Relaxed structures: P2/c LuTaO4(010) on P21/m Zn3Mo2O9(001)

2 cells of LuTaO4(010) on 1 of Zn3Mo2O9(001), with [101] along [010]; the film is strained by +4.7% and +0.9% in the plane and −1.0% along its normal. The learned potential PET-MAD placed the film on the substrate, for up to three pairs of terminations. DFT then relaxed up to 6 Å on each side of the interface, with the rest of the substrate held and the rest of the film rigid, and the same atoms of each slab alone.

The interface (16 Lu, 12 Mo, 118 O, 16 Ta and 18 Zn atoms), relaxed in r2SCAN+rVV10:
180
Lattice="7.0909 0 0 0 7.7214 0 0 0 56" pbc="T T F"
O 5.319 0.203 6.666
O 0.253 2.396 7.019
O 3.292 2.394 7.012
O 3.792 5.528 7.017
O 6.844 5.529 7.02
Zn 5.316 2.044 7.198
O 1.771 7.71 7.246
Zn 1.771 5.798 7.359
Mo 5.317 6.35 7.461
Mo 1.773 1.704 7.653
O 5.31 2.271 9.089
O 1.778 5.024 9.117
O 5.315 6.626 9.201
O 1.776 1.819 9.413
Mo 5.319 2.496 10.819
Mo 1.774 5.426 10.828
O 5.325 4.222 11.117
Zn 5.318 6.159 11.096
O 0.344 6.393 11.242
O 3.205 6.393 11.243
Zn 1.773 1.985 11.361
O 3.878 1.727 11.514
O 6.761 1.722 11.506
O 1.773 3.917 11.729
Zn 0 0.067 12.907
Zn 3.545 0.067 12.907
O 5.318 7.024 12.861
O 1.773 0.83 12.953
O 5.318 3.938 14.085
Zn 5.318 5.861 14.428
O 0.341 6.18 14.388
O 3.205 6.18 14.388
O 3.886 1.468 14.553
O 6.751 1.468 14.553
Zn 1.773 1.767 14.663
O 1.773 3.695 14.837
Mo 5.318 2.427 14.994
Mo 1.773 5.428 15.13
O 5.318 5.999 16.364
O 1.773 1.165 16.52
O 5.318 2.796 16.712
O 1.773 5.683 16.868
Mo 5.318 6.253 18.102
Mo 1.773 1.534 18.238
O 5.318 0.266 18.395
Zn 5.318 2.194 18.569
O 0.34 2.492 18.679
O 3.205 2.492 18.679
O 3.886 5.502 18.844
O 6.75 5.502 18.844
Zn 1.773 5.821 18.804
O 1.773 0.023 19.147
O 5.318 3.13 20.279
Zn 0 3.894 20.325
Zn 3.545 3.894 20.325
O 1.773 4.658 20.372
O 5.318 0.044 21.504
Zn 5.318 1.967 21.846
O 0.341 2.286 21.807
O 3.205 2.286 21.807
O 3.886 5.296 21.972
O 6.751 5.296 21.972
Zn 1.773 5.594 22.081
O 1.773 7.522 22.255
Mo 5.318 6.254 22.412
Mo 1.773 1.534 22.549
O 5.327 2.391 23.742
O 1.754 4.924 23.94
O 5.322 6.602 24.132
O 1.777 1.824 24.271
Mo 5.33 2.39 25.494
Mo 1.761 5.338 25.646
Zn 5.33 6.01 26.012
O 0.338 6.326 26.024
O 3.208 6.306 26
O 3.891 1.532 26.072
O 6.767 1.53 26.075
O 5.334 4.062 26.07
Zn 1.788 1.944 26.194
O 1.754 3.85 26.608
Zn 3.529 0.013 27.563
Zn 7.08 0.076 27.627
O 5.299 7.009 27.714
O 1.798 0.806 27.778
O 6.766 1.837 28.921
O 3.849 2.037 28.922
O 3.228 5.93 28.912
O 0.319 6.07 28.933
Lu 1.768 1.929 29.681
Lu 5.312 5.981 29.676
Ta 5.304 2.044 30.048
Ta 1.778 5.88 30.06
O 5.405 3.942 30.604
O 1.697 3.98 30.597
O 1.827 0.057 30.75
O 5.258 0.136 30.717
O 6.971 2.104 31.529
O 0.154 5.812 31.545
O 3.432 5.958 31.538
O 3.696 1.956 31.553
Ta 3.571 0.093 32.205
Ta 0.024 3.953 32.162
Lu 0.036 0.101 32.552
Lu 3.575 3.96 32.555
O 2.117 0.494 33.333
O 1.49 3.579 33.278
O 5.653 4.34 33.284
O 5.033 7.426 33.32
O 6.766 1.664 34.208
O 3.926 2.405 34.212
O 3.22 5.525 34.208
O 0.38 6.266 34.212
Lu 1.802 2.03 34.969
Lu 5.348 5.891 34.969
Ta 5.347 2.033 35.386
Ta 1.802 5.893 35.386
O 5.212 0.157 36.047
O 1.666 4.018 36.047
O 1.934 0.05 36.051
O 5.48 3.91 36.051
O 3.708 1.979 36.815
O 6.985 2.087 36.813
O 0.163 5.839 36.815
O 3.439 5.947 36.813
Ta 3.573 0.102 37.478
Ta 0.028 3.962 37.478
Lu 0.028 0.101 37.895
Lu 3.573 3.962 37.895
O 2.153 0.474 38.653
O 1.448 3.591 38.652
O 5.699 4.334 38.653
O 4.993 7.452 38.652
O 6.766 1.664 39.528
O 3.926 2.405 39.532
O 3.22 5.525 39.528
O 0.38 6.266 39.532
Lu 1.802 2.03 40.289
Lu 5.348 5.891 40.289
Ta 5.347 2.033 40.706
Ta 1.802 5.893 40.706
O 1.934 0.05 41.371
O 5.212 0.157 41.367
O 5.48 3.91 41.371
O 1.666 4.018 41.367
O 3.708 1.979 42.135
O 6.985 2.087 42.133
O 0.163 5.839 42.135
O 3.439 5.947 42.133
Ta 3.573 0.102 42.798
Ta 0.028 3.962 42.798
Lu 0.028 0.101 43.215
Lu 3.573 3.962 43.215
O 2.153 0.474 43.973
O 1.448 3.591 43.972
O 5.699 4.334 43.973
O 4.993 7.452 43.972
O 6.801 1.67 44.887
O 3.89 2.395 44.883
O 3.255 5.531 44.887
O 0.345 6.255 44.883
Lu 1.803 2.03 45.663
Lu 5.349 5.891 45.663
Ta 5.344 2.031 46.013
Ta 1.798 5.892 46.013
O 1.846 0.008 46.685
O 5.28 0.195 46.682
O 5.392 3.869 46.685
O 1.734 4.055 46.682
O 3.59 1.95 47.513
O 7.07 2.113 47.526
O 0.044 5.811 47.513
O 3.525 5.973 47.526
Ta 3.556 0.103 48.26
Ta 0.011 3.964 48.26
Lu 0.012 0.1 48.356
Lu 3.557 3.96 48.356
O 2.028 0.143 49.294
O 5.086 0.074 49.294
O 1.541 3.934 49.294
O 5.573 4.004 49.294

The strained slab of P2/c LuTaO4(010) alone (16 Lu, 64 O and 16 Ta atoms), relaxed in r2SCAN+rVV10:
96
Lattice="7.0909 0 0 0 7.7214 0 0 0 33.6" pbc="T T F"
O 6.873 2.004 6.653
O 3.801 2.073 6.653
O 0.258 5.934 6.652
O 3.329 5.864 6.653
Lu 1.79 2.036 7.59
Lu 5.338 5.897 7.59
Ta 5.337 2.038 7.677
Ta 1.793 5.899 7.677
O 1.828 0.036 8.41
O 5.304 0.176 8.405
O 5.373 3.897 8.411
O 1.76 4.037 8.405
O 3.63 1.952 9.243
O 7.062 2.121 9.24
O 0.083 5.812 9.242
O 3.515 5.982 9.241
Ta 3.577 0.105 9.911
Ta 0.031 3.966 9.911
Lu 0.034 0.106 10.254
Lu 3.579 3.967 10.254
O 2.112 0.481 11.029
O 1.497 3.595 11.026
O 5.658 4.342 11.029
O 5.042 7.455 11.026
O 6.77 1.669 11.917
O 3.93 2.41 11.921
O 3.224 5.53 11.917
O 0.385 6.271 11.921
Lu 1.807 2.035 12.677
Lu 5.352 5.896 12.677
Ta 5.351 2.038 13.095
Ta 1.806 5.898 13.095
O 1.938 0.055 13.759
O 5.216 0.162 13.756
O 5.484 3.915 13.759
O 1.67 4.023 13.756
O 3.713 1.984 14.524
O 6.989 2.092 14.521
O 0.167 5.845 14.524
O 3.443 5.952 14.521
Ta 3.577 0.107 15.186
Ta 0.032 3.967 15.186
Lu 0.032 0.106 15.603
Lu 3.578 3.967 15.603
O 2.157 0.479 16.361
O 1.452 3.596 16.361
O 5.703 4.339 16.361
O 4.998 7.457 16.361
O 6.77 1.669 17.237
O 3.93 2.41 17.241
O 3.224 5.53 17.237
O 0.385 6.271 17.241
Lu 1.807 2.035 17.997
Lu 5.352 5.896 17.997
Ta 5.351 2.038 18.415
Ta 1.806 5.898 18.415
O 1.938 0.055 19.079
O 5.216 0.162 19.076
O 5.484 3.915 19.079
O 1.67 4.023 19.076
O 3.713 1.984 19.843
O 6.989 2.092 19.841
O 0.167 5.845 19.843
O 3.443 5.952 19.841
Ta 3.577 0.107 20.506
Ta 0.032 3.967 20.506
Lu 0.032 0.106 20.923
Lu 3.578 3.967 20.923
O 2.157 0.479 21.681
O 1.452 3.596 21.681
O 5.703 4.339 21.681
O 4.998 7.457 21.681
O 6.805 1.675 22.596
O 3.894 2.4 22.591
O 3.259 5.536 22.596
O 0.349 6.261 22.591
Lu 1.807 2.035 23.372
Lu 5.353 5.896 23.372
Ta 5.348 2.036 23.721
Ta 1.802 5.897 23.721
O 1.85 0.013 24.394
O 5.284 0.2 24.391
O 5.396 3.874 24.394
O 1.739 4.06 24.391
O 3.594 1.956 25.222
O 7.074 2.118 25.234
O 0.048 5.816 25.222
O 3.529 5.979 25.234
Ta 3.56 0.108 25.969
Ta 0.015 3.969 25.969
Lu 0.016 0.105 26.064
Lu 3.562 3.966 26.064
O 2.032 0.148 27.003
O 5.091 0.079 27.002
O 1.545 3.94 27.002
O 5.577 4.009 27.003

The interface (16 Lu, 12 Mo, 118 O, 16 Ta and 18 Zn atoms), relaxed in r2SCAN+rVV10:
180
Lattice="7.0909 0 0 0 7.7214 0 0 0 56" pbc="T T F"
O 5.316 3.381 6.598
O 1.771 4.559 6.673
Zn 3.543 3.959 6.754
Zn 7.089 3.959 6.755
O 5.312 0.161 7.724
Zn 5.316 2.074 8.028
O 0.332 2.291 8.027
O 3.212 2.291 8.029
O 3.875 5.458 8.24
O 6.758 5.463 8.234
Zn 1.77 5.648 8.276
O 1.772 7.57 8.431
Mo 5.315 6.405 8.667
Mo 1.772 1.564 8.769
O 5.317 2.199 9.995
O 1.774 5.049 10.156
O 5.317 6.798 10.377
O 1.771 1.802 10.503
Mo 5.318 2.426 11.729
Mo 1.773 5.428 11.866
O 5.318 4.16 12.023
Zn 5.318 6.088 12.197
O 0.34 6.386 12.306
O 3.205 6.386 12.306
Zn 1.773 1.994 12.432
O 3.886 1.674 12.471
O 6.75 1.674 12.471
O 1.773 3.917 12.775
O 5.318 7.024 13.907
Zn 0 0.067 13.953
Zn 3.545 0.067 13.953
O 1.773 0.83 13.999
O 5.318 3.938 15.131
O 0.341 6.18 15.434
O 3.205 6.18 15.434
Zn 5.318 5.861 15.474
O 3.886 1.468 15.599
O 6.751 1.468 15.599
Zn 1.773 1.767 15.709
O 1.773 3.695 15.883
Mo 5.318 2.427 16.04
Mo 1.773 5.428 16.176
O 5.318 5.999 17.41
O 1.773 1.165 17.567
O 5.318 2.796 17.758
O 1.773 5.683 17.914
Mo 5.318 6.253 19.148
Mo 1.773 1.534 19.285
O 5.318 0.266 19.442
Zn 5.318 2.194 19.615
O 0.34 2.492 19.725
O 3.205 2.492 19.725
O 3.886 5.502 19.89
O 6.75 5.502 19.89
Zn 1.773 5.821 19.85
O 1.773 0.023 20.193
O 5.318 3.13 21.325
Zn 0 3.894 21.371
Zn 3.545 3.894 21.371
O 1.773 4.658 21.418
O 5.318 0.044 22.55
O 3.137 2.188 22.618
Zn 5.283 1.966 22.899
O 6.698 5.274 22.913
O 0.277 2.309 22.96
O 3.849 5.32 23.191
Zn 1.751 5.55 23.163
O 1.649 7.483 23.226
Mo 1.765 1.488 23.495
Mo 5.343 6.265 23.466
O 4.985 2.037 24.837
O 1.423 5.089 25.045
O 2.068 1.757 25.195
O 5.619 6.679 25.151
Mo 5.346 2.272 26.534
O 3.297 6.418 26.596
O 5.453 4.011 26.71
Mo 1.843 5.446 26.707
O 6.911 1.508 26.767
Zn 5.314 5.962 26.912
Zn 1.797 1.943 27.052
O 2.225 3.878 27.413
O 3.927 1.605 27.524
O 0.289 6.117 27.476
O 5.176 6.026 28.895
O 1.657 1.798 28.998
O 5.844 2.442 29.058
O 2.275 6.114 29.055
Lu 3.745 2.094 29.661
Lu 0.168 6.023 29.662
Ta 0.205 2.166 30.136
Ta 3.753 6.016 30.122
O 3.685 4.083 30.638
O 0.07 0.218 30.657
O 3.898 0.206 30.75
O 0.415 4.082 30.692
O 1.905 2.199 31.575
O 5.473 6.038 31.55
O 5.836 2.073 31.672
O 2.294 5.948 31.678
Ta 5.662 0.174 32.22
Ta 2.106 4.06 32.21
Lu 2.158 0.231 32.631
Lu 5.67 4.079 32.631
O 3.577 3.671 33.328
O 0.039 7.525 33.333
O 4.214 0.609 33.37
O 0.655 4.468 33.352
O 1.769 1.788 34.272
O 6.02 2.529 34.277
O 5.315 5.648 34.272
O 2.475 6.389 34.277
Lu 3.897 2.153 35.033
Lu 0.351 6.014 35.033
Ta 0.35 2.156 35.451
Ta 3.896 6.017 35.451
O 4.028 0.173 36.115
O 0.215 0.28 36.112
O 0.483 4.034 36.115
O 3.761 4.141 36.112
O 5.803 2.102 36.879
O 1.988 2.21 36.877
O 2.257 5.963 36.879
O 5.534 6.071 36.877
Ta 5.668 0.225 37.542
Ta 2.122 4.086 37.542
Lu 2.122 0.225 37.959
Lu 5.668 4.085 37.959
O 4.248 0.597 38.717
O 3.542 3.714 38.717
O 0.702 4.458 38.717
O 7.088 7.575 38.717
O 1.769 1.788 39.593
O 6.02 2.529 39.597
O 5.315 5.648 39.593
O 2.475 6.389 39.597
Lu 3.897 2.153 40.353
Lu 0.351 6.014 40.353
Ta 0.35 2.156 40.771
Ta 3.896 6.017 40.771
O 4.028 0.173 41.435
O 0.215 0.28 41.432
O 0.483 4.034 41.435
O 3.761 4.141 41.432
O 5.803 2.102 42.199
O 1.988 2.21 42.197
O 2.257 5.963 42.199
O 5.534 6.071 42.197
Ta 5.668 0.225 42.862
Ta 2.122 4.086 42.862
Lu 2.122 0.225 43.279
Lu 5.668 4.085 43.279
O 4.248 0.597 44.037
O 3.542 3.714 44.037
O 0.702 4.458 44.037
O 7.088 7.575 44.037
O 5.984 2.518 44.947
O 2.439 6.379 44.947
O 1.804 1.794 44.952
O 5.349 5.654 44.952
Lu 3.897 2.154 45.728
Lu 0.352 6.014 45.728
Ta 0.347 2.154 46.077
Ta 3.892 6.015 46.077
O 3.941 0.132 46.75
O 0.283 0.318 46.747
O 0.395 3.992 46.75
O 3.829 4.178 46.747
O 5.684 2.074 47.578
O 2.074 2.236 47.59
O 2.139 5.934 47.578
O 5.619 6.097 47.59
Ta 5.65 0.227 48.325
Ta 2.105 4.087 48.325
Lu 2.107 0.223 48.42
Lu 5.652 4.084 48.42
O 0.09 0.197 49.358
O 4.122 0.267 49.359
O 0.577 4.127 49.359
O 3.635 4.058 49.358

The interface (16 Lu, 12 Mo, 118 O, 16 Ta and 18 Zn atoms), relaxed in r2SCAN+rVV10:
180
Lattice="7.0909 0 0 0 7.7214 0 0 0 56" pbc="T T F"
O 1.774 5.267 6.501
O 5.31 1.805 6.563
O 5.32 4.227 8.005
Mo 5.317 2.444 8.12
Mo 1.773 5.644 8.139
O 0.24 6.542 8.545
O 3.308 6.542 8.546
Zn 5.317 5.953 8.715
O 3.802 1.856 8.943
O 6.835 1.854 8.936
O 1.773 4.128 9.077
Zn 1.772 2.271 9.181
Zn 3.556 0.105 10.247
Zn 7.076 0.112 10.245
O 5.318 7.033 10.311
O 1.774 0.823 10.44
O 5.316 3.938 11.508
O 0.345 6.164 11.816
O 3.201 6.163 11.814
Zn 5.317 5.869 11.875
O 3.889 1.473 12.001
O 6.748 1.477 11.996
Zn 1.773 1.754 12.14
O 1.773 3.695 12.273
Mo 5.318 2.427 12.43
Mo 1.773 5.428 12.567
O 5.318 5.999 13.801
O 1.773 1.165 13.957
O 5.318 2.796 14.148
O 1.773 5.683 14.305
Mo 5.318 6.253 15.539
Mo 1.773 1.534 15.675
O 5.318 0.266 15.832
Zn 5.318 2.194 16.006
O 0.34 2.492 16.116
O 3.205 2.492 16.116
Zn 1.773 5.821 16.241
O 3.886 5.502 16.281
O 6.75 5.502 16.281
O 1.773 0.023 16.584
O 5.318 3.13 17.716
Zn 0 3.894 17.762
Zn 3.545 3.894 17.762
O 1.773 4.658 17.808
O 5.318 0.044 18.94
O 0.341 2.286 19.243
O 3.205 2.286 19.243
Zn 5.318 1.967 19.283
O 3.886 5.296 19.409
O 6.751 5.296 19.409
Zn 1.773 5.594 19.518
O 1.773 7.522 19.692
Mo 5.318 6.254 19.849
Mo 1.773 1.534 19.986
O 5.318 2.105 21.219
O 1.773 4.992 21.376
O 5.318 6.623 21.567
O 1.773 1.789 21.723
Mo 5.318 2.359 22.957
Mo 1.773 5.361 23.094
O 3.242 6.4 23.186
O 5.335 4.08 23.265
Zn 5.323 6.004 23.448
O 0.299 6.3 23.576
O 3.891 1.605 23.714
O 6.739 1.562 23.686
Zn 1.728 1.881 23.653
O 1.826 3.779 23.843
Zn 3.416 7.595 24.874
O 5.159 6.91 25.25
Zn 7.005 7.717 25.182
O 1.776 0.791 25.301
O 2.293 5.771 25.381
O 5.58 4.182 26.214
O 6.477 1.43 26.578
O 1.226 3.656 26.786
Zn 1.822 1.796 26.945
Mo 1.657 5.35 26.945
Zn 5.225 6.013 27.014
O 0.226 6.436 26.982
O 3.735 2.385 27.136
Mo 5.462 2.739 27.18
O 3.257 5.812 27.796
O 6.193 3.146 28.796
O 1.754 1.286 28.899
O 5.418 5.606 29.018
O 4.799 0.897 29.064
O 1.266 5.018 29.086
Lu 3.366 5.226 29.889
Ta 3.292 1.242 30.041
Lu 6.81 1.348 29.996
Ta 6.822 5.063 30.126
O 3.461 3.122 30.593
O 6.947 6.977 30.775
O 3.203 7.15 30.862
O 6.856 3.287 31.102
O 1.558 1.225 31.559
O 4.964 1.353 31.613
O 5.086 5.05 31.56
O 1.415 5.217 31.634
Ta 4.994 3.197 32.293
Ta 1.436 7.078 32.263
Lu 1.355 3.21 32.693
Lu 4.949 7.054 32.655
O 3.486 3.585 33.346
O 2.88 6.665 33.426
O 7.05 7.456 33.386
O 6.367 2.81 33.519
O 4.595 0.883 34.304
O 1.755 1.624 34.308
O 1.05 4.743 34.304
O 5.301 5.484 34.308
Lu 6.723 1.248 35.064
Lu 3.177 5.109 35.064
Ta 3.177 1.251 35.482
Ta 6.722 5.112 35.482
O 3.309 3.129 36.146
O 6.587 3.236 36.143
O 6.854 6.989 36.146
O 3.041 7.097 36.143
O 1.538 1.197 36.91
O 4.814 1.305 36.908
O 5.083 5.058 36.91
O 1.269 5.166 36.908
Ta 4.948 3.181 37.573
Ta 1.403 7.041 37.573
Lu 1.403 3.18 37.99
Lu 4.948 7.041 37.99
O 6.369 2.809 38.748
O 3.528 3.553 38.748
O 2.823 6.67 38.748
O 7.074 7.413 38.748
O 4.595 0.883 39.624
O 1.755 1.624 39.628
O 1.05 4.743 39.624
O 5.301 5.484 39.628
Lu 6.723 1.248 40.384
Lu 3.177 5.109 40.384
Ta 3.177 1.251 40.802
Ta 6.722 5.112 40.802
O 3.309 3.129 41.466
O 6.587 3.236 41.463
O 6.854 6.989 41.466
O 3.041 7.097 41.463
O 1.538 1.197 42.23
O 4.814 1.305 42.228
O 5.083 5.058 42.23
O 1.269 5.166 42.228
Ta 4.948 3.181 42.893
Ta 1.403 7.041 42.893
Lu 1.403 3.18 43.31
Lu 4.948 7.041 43.31
O 6.369 2.809 44.068
O 3.528 3.553 44.068
O 2.823 6.67 44.068
O 7.074 7.413 44.068
O 4.63 0.889 44.983
O 1.72 1.613 44.978
O 1.085 4.749 44.983
O 5.265 5.474 44.978
Lu 6.724 1.249 45.759
Lu 3.178 5.109 45.759
Ta 3.173 1.249 46.108
Ta 6.718 5.11 46.108
O 3.221 3.087 46.781
O 6.655 3.274 46.778
O 6.767 6.948 46.781
O 3.11 7.134 46.778
O 1.419 1.169 47.609
O 4.9 1.331 47.621
O 4.965 5.03 47.609
O 1.354 5.192 47.621
Ta 4.931 3.182 48.356
Ta 1.386 7.043 48.356
Lu 1.387 3.179 48.452
Lu 4.933 7.04 48.452
O 3.403 3.222 49.39
O 6.461 3.153 49.389
O 2.916 7.014 49.389
O 6.948 7.083 49.39
